Relaxed structures: P-3m1 Ge2Sb2Te5(0001) on P4/nmm AgLaOS(103)

4 cells of Ge2Sb2Te5(0001) on 1 of AgLaOS(103), with [11-20] along [010]; the film is strained by +2.9% and −4.5% in the plane and +1.1% along its normal. The learned potential PET-MAD placed the film on the substrate, for up to three pairs of terminations. DFT then relaxed up to 6 Å on each side of the interface, with the rest of the substrate held and the rest of the film rigid, and the same atoms of each slab alone.

The interface (16 Ag, 16 Ge, 16 La, 16 O, 16 S, 16 Sb and 40 Te atoms), relaxed in r2SCAN+rVV10:
136
Lattice="4.0521 0 0 0 15.1309 0 0 0 67.2" pbc="T T F"
O 4.051 13.474 7.437
S 2.023 2.947 7.519
La 4.05 0.669 7.771
Ag 2.028 5.27 7.897
S 0 10.248 8.342
La 2.024 12.724 8.32
O 2.027 15.017 8.691
Ag 4.049 7.759 8.893
Ag 2.026 9.504 9.746
S 2.022 6.552 9.919
O 4.051 1.45 9.963
La 4.051 3.775 10.088
La 2.025 0.726 10.926
S 0.003 13.379 10.855
O 2.027 3.122 11.085
Ag 0 10.782 11.124
O 0 4.802 12.239
Ag 2.026 12.383 12.29
La 0 7.152 12.48
S 2.026 9.694 12.453
S 0 1.516 13.279
La 2.026 4.058 13.252
O 2.026 6.419 13.469
Ag 0 13.984 13.469
Ag 2.026 0.481 14.676
O 0 8.046 14.676
La 0 10.407 14.893
S 2.026 12.949 14.866
S 0 4.771 15.692
La 2.026 7.313 15.665
Ag 0 2.109 15.882
O 2.026 9.674 15.882
Ag 2.026 3.737 17.088
O 0 11.302 17.088
S 2.026 1.074 17.278
La 0 13.663 17.305
S 0 8.027 18.105
La 2.026 10.569 18.078
Ag 0 5.364 18.295
O 2.026 12.93 18.295
Ag 2.026 6.992 19.501
O 0 14.557 19.501
La 0 1.788 19.718
S 2.026 4.329 19.691
S 4.051 11.317 20.534
La 2.026 13.814 20.492
O 2.025 1.031 20.726
Ag 4.051 8.683 20.695
O 4.051 2.716 21.863
La 4.05 5.079 22.024
Ag 2.024 10.281 21.977
S 2.024 7.624 22.083
La 2.024 2.002 22.908
O 2.023 4.381 23.009
S 4.051 14.549 23.141
Ag 4.05 11.808 23.215
O 4.048 5.976 24.254
Ag 2.024 13.431 24.414
La 4.048 8.303 24.538
S 2.024 10.841 24.577
S 4.048 2.733 25.243
La 2.022 5.222 25.163
O 2.022 7.58 25.429
Ag 4.046 0.27 25.585
Te 4.038 13.627 27.747
Te 2.012 2.226 27.911
Te 2.012 9.669 27.923
Te 4.041 5.877 28.055
Sb 2.01 14.874 29.553
Sb 4.037 3.385 29.705
Sb 2.011 7.301 29.708
Sb 4.035 10.996 29.654
Te 4.038 8.654 31.645
Te 4.038 1.003 31.709
Te 2.012 12.392 31.666
Te 2.012 4.851 31.764
Ge 2.006 2.391 33.379
Ge 4.032 6.174 33.379
Ge 2.006 9.957 33.379
Ge 4.032 13.739 33.379
Te 4.038 3.667 35.113
Te 2.012 7.449 35.113
Te 4.038 11.232 35.113
Te 2.012 15.015 35.113
Ge 4.031 1.141 36.852
Ge 2.005 4.923 36.852
Ge 4.031 8.706 36.852
Ge 2.005 12.489 36.852
Te 2.009 2.436 38.522
Te 4.035 6.219 38.522
Te 2.009 10.001 38.522
Te 4.035 13.784 38.522
Sb 4.032 3.717 40.574
Sb 2.006 7.499 40.574
Sb 4.032 11.282 40.574
Sb 2.006 15.065 40.574
Te 4.038 1.231 42.286
Te 2.012 5.014 42.286
Te 4.038 8.796 42.286
Te 2.012 12.579 42.286
Te 2.011 2.316 45.457
Te 4.037 6.099 45.457
Te 2.011 9.881 45.457
Te 4.037 13.664 45.457
Sb 4.034 3.601 47.174
Sb 2.008 7.383 47.174
Sb 4.034 11.166 47.174
Sb 2.008 14.949 47.174
Te 4.037 1.114 49.227
Te 2.011 4.897 49.227
Te 4.037 8.68 49.227
Te 2.011 12.462 49.227
Ge 2.006 2.391 50.9
Ge 4.032 6.174 50.9
Ge 2.006 9.957 50.9
Ge 4.032 13.739 50.9
Te 4.038 3.667 52.634
Te 2.012 7.449 52.634
Te 4.038 11.232 52.634
Te 2.012 15.015 52.634
Ge 4.031 1.141 54.373
Ge 2.005 4.923 54.373
Ge 4.031 8.706 54.373
Ge 2.005 12.489 54.373
Te 2.01 2.498 56.038
Te 4.036 6.28 56.038
Te 2.01 10.063 56.038
Te 4.036 13.846 56.038
Sb 2.009 0.047 58.072
Sb 4.035 3.83 58.072
Sb 2.009 7.613 58.072
Sb 4.035 11.395 58.072
Te 4.037 1.37 59.785
Te 2.011 5.153 59.785
Te 4.037 8.936 59.785
Te 2.011 12.718 59.785

The strained slab of P-3m1 Ge2Sb2Te5(0001) alone (16 Ge, 16 Sb and 40 Te atoms), relaxed in r2SCAN+rVV10:
72
Lattice="4.0521 0 0 0 15.1309 0 0 0 46.08" pbc="T T F"
Te 2.002 2.155 7.128
Te 4.028 5.939 7.131
Te 2.006 9.722 7.128
Te 4.029 13.503 7.132
Sb 4.026 3.467 8.843
Sb 2 7.252 8.844
Sb 4.028 11.031 8.844
Sb 2.001 14.816 8.845
Te 4.028 1.032 10.881
Te 2.001 4.813 10.88
Te 4.027 8.598 10.88
Te 2.002 12.38 10.879
Ge 1.997 2.369 12.545
Ge 4.023 6.152 12.545
Ge 1.997 9.934 12.545
Ge 4.023 13.717 12.545
Te 4.029 3.644 14.279
Te 2.003 7.427 14.279
Te 4.029 11.21 14.279
Te 2.003 14.992 14.279
Ge 4.022 1.118 16.018
Ge 1.996 4.901 16.018
Ge 4.022 8.684 16.018
Ge 1.996 12.466 16.018
Te 2 2.414 17.688
Te 4.026 6.196 17.688
Te 2 9.979 17.688
Te 4.026 13.762 17.688
Sb 4.023 3.694 19.74
Sb 1.997 7.477 19.74
Sb 4.023 11.26 19.74
Sb 1.997 15.043 19.74
Te 4.029 1.208 21.452
Te 2.003 4.991 21.452
Te 4.029 8.774 21.452
Te 2.003 12.557 21.452
Te 2.001 2.293 24.623
Te 4.027 6.076 24.623
Te 2.001 9.859 24.623
Te 4.027 13.642 24.623
Sb 4.024 3.578 26.34
Sb 1.998 7.361 26.34
Sb 4.024 11.144 26.34
Sb 1.998 14.927 26.34
Te 4.028 1.092 28.393
Te 2.002 4.875 28.393
Te 4.028 8.657 28.393
Te 2.002 12.44 28.393
Ge 1.997 2.369 30.066
Ge 4.023 6.152 30.066
Ge 1.997 9.934 30.066
Ge 4.023 13.717 30.066
Te 4.029 3.644 31.8
Te 2.003 7.427 31.8
Te 4.029 11.21 31.8
Te 2.003 14.992 31.8
Ge 4.022 1.118 33.539
Ge 1.996 4.901 33.539
Ge 4.022 8.684 33.539
Ge 1.996 12.466 33.539
Te 2.001 2.475 35.204
Te 4.027 6.258 35.204
Te 2.001 10.041 35.204
Te 4.027 13.823 35.204
Sb 1.999 0.025 37.238
Sb 4.025 3.808 37.238
Sb 1.999 7.59 37.238
Sb 4.025 11.373 37.238
Te 4.028 1.348 38.952
Te 2.002 5.13 38.952
Te 4.028 8.913 38.952
Te 2.002 12.696 38.952

The interface (16 Ag, 16 Ge, 16 La, 16 O, 16 S, 16 Sb and 40 Te atoms), relaxed in r2SCAN+rVV10:
136
Lattice="4.0521 0 0 0 15.1309 0 0 0 67.2" pbc="T T F"
Ag 4.051 3.941 6.851
S 2.024 3 7.596
O 0 13.352 7.727
La 4.052 0.513 7.997
S 0.002 10.127 8.623
La 2.024 12.592 8.64
O 2.027 14.96 8.896
Ag 0.002 7.534 9.137
Ag 2.027 9.245 10.021
O 0 1.502 10.071
S 2.027 6.321 10.093
La 4.05 3.901 10.287
La 2.025 0.782 11.116
S 0.002 13.4 11.062
Ag 4.051 10.757 11.231
O 2.027 3.135 11.252
O 0.001 4.78 12.449
Ag 2.025 12.338 12.479
S 2.026 9.694 12.645
La 0 7.152 12.672
La 2.026 4.058 13.444
S 0 1.516 13.471
O 2.026 6.419 13.661
Ag 0 13.984 13.661
Ag 2.026 0.481 14.867
O 0 8.046 14.867
La 0 10.407 15.084
S 2.026 12.949 15.057
S 0 4.771 15.884
La 2.026 7.313 15.857
Ag 0 2.109 16.074
O 2.026 9.674 16.074
Ag 2.026 3.737 17.28
O 0 11.302 17.28
S 2.026 1.074 17.47
La 0 13.663 17.497
S 0 8.027 18.296
La 2.026 10.569 18.269
Ag 0 5.364 18.486
O 2.026 12.93 18.486
Ag 2.026 6.992 19.693
O 0 14.557 19.693
La 0 1.788 19.91
S 2.026 4.329 19.883
S 0 11.302 20.717
La 2.026 13.821 20.703
O 2.026 1.059 20.904
Ag 0 8.676 20.9
O 0.001 2.713 22.074
La 0.001 5.072 22.22
Ag 2.026 10.289 22.166
S 2.027 7.62 22.273
La 2.027 1.958 23.088
O 2.027 4.368 23.221
S 0 14.601 23.261
Ag 0 11.8 23.41
Ag 2.026 13.483 24.315
O 0.001 6.064 24.425
La 0.001 8.403 24.732
S 2.026 10.864 24.78
La 2.027 5.344 25.316
S 0.004 2.84 25.537
O 2.028 7.65 25.643
Ag 2.034 2.014 26.75
Te 2.045 12.137 28.433
Te 0.017 0.765 28.47
Te 0.02 8.37 28.511
Te 2.048 4.598 28.671
Sb 0.016 10.826 30.183
Sb 2.04 14.48 30.235
Sb 0.018 3.178 30.332
Sb 2.045 7.104 30.28
Te 2.046 1.903 32.284
Te 0.02 5.697 32.281
Te 2.046 9.518 32.287
Te 0.02 13.265 32.279
Ge 0.015 0.568 33.975
Ge 2.041 4.35 33.975
Ge 0.015 8.133 33.975
Ge 2.041 11.916 33.975
Te 0.02 3.075 35.709
Te 2.046 6.858 35.709
Te 0.02 10.641 35.709
Te 2.046 14.423 35.709
Ge 2.039 1.818 37.447
Ge 0.013 5.601 37.447
Ge 2.039 9.384 37.447
Ge 0.013 13.167 37.447
Te 0.017 0.523 39.117
Te 2.043 4.306 39.117
Te 0.017 8.088 39.117
Te 2.043 11.871 39.117
Sb 0.015 3.025 41.169
Sb 2.041 6.808 41.169
Sb 0.015 10.59 41.169
Sb 2.041 14.373 41.169
Te 2.046 1.728 42.881
Te 0.02 5.511 42.881
Te 2.046 9.294 42.881
Te 0.02 13.076 42.881
Te 0.019 0.643 46.053
Te 2.045 4.426 46.053
Te 0.019 8.209 46.053
Te 2.045 11.991 46.053
Sb 0.016 3.141 47.77
Sb 2.042 6.924 47.77
Sb 0.016 10.706 47.77
Sb 2.042 14.489 47.77
Te 2.046 1.845 49.823
Te 0.02 5.627 49.823
Te 2.046 9.41 49.823
Te 0.02 13.193 49.823
Ge 0.015 0.568 51.496
Ge 2.041 4.35 51.496
Ge 0.015 8.133 51.496
Ge 2.041 11.916 51.496
Te 0.02 3.075 53.23
Te 2.046 6.858 53.23
Te 0.02 10.641 53.23
Te 2.046 14.423 53.23
Ge 2.039 1.818 54.968
Ge 0.013 5.601 54.968
Ge 2.039 9.384 54.968
Ge 0.013 13.167 54.968
Te 0.018 0.461 56.633
Te 2.044 4.244 56.633
Te 0.018 8.027 56.633
Te 2.044 11.81 56.633
Sb 0.017 2.912 58.668
Sb 2.043 6.695 58.668
Sb 0.017 10.477 58.668
Sb 2.043 14.26 58.668
Te 2.046 1.589 60.381
Te 0.02 5.372 60.381
Te 2.046 9.154 60.381
Te 0.02 12.937 60.381
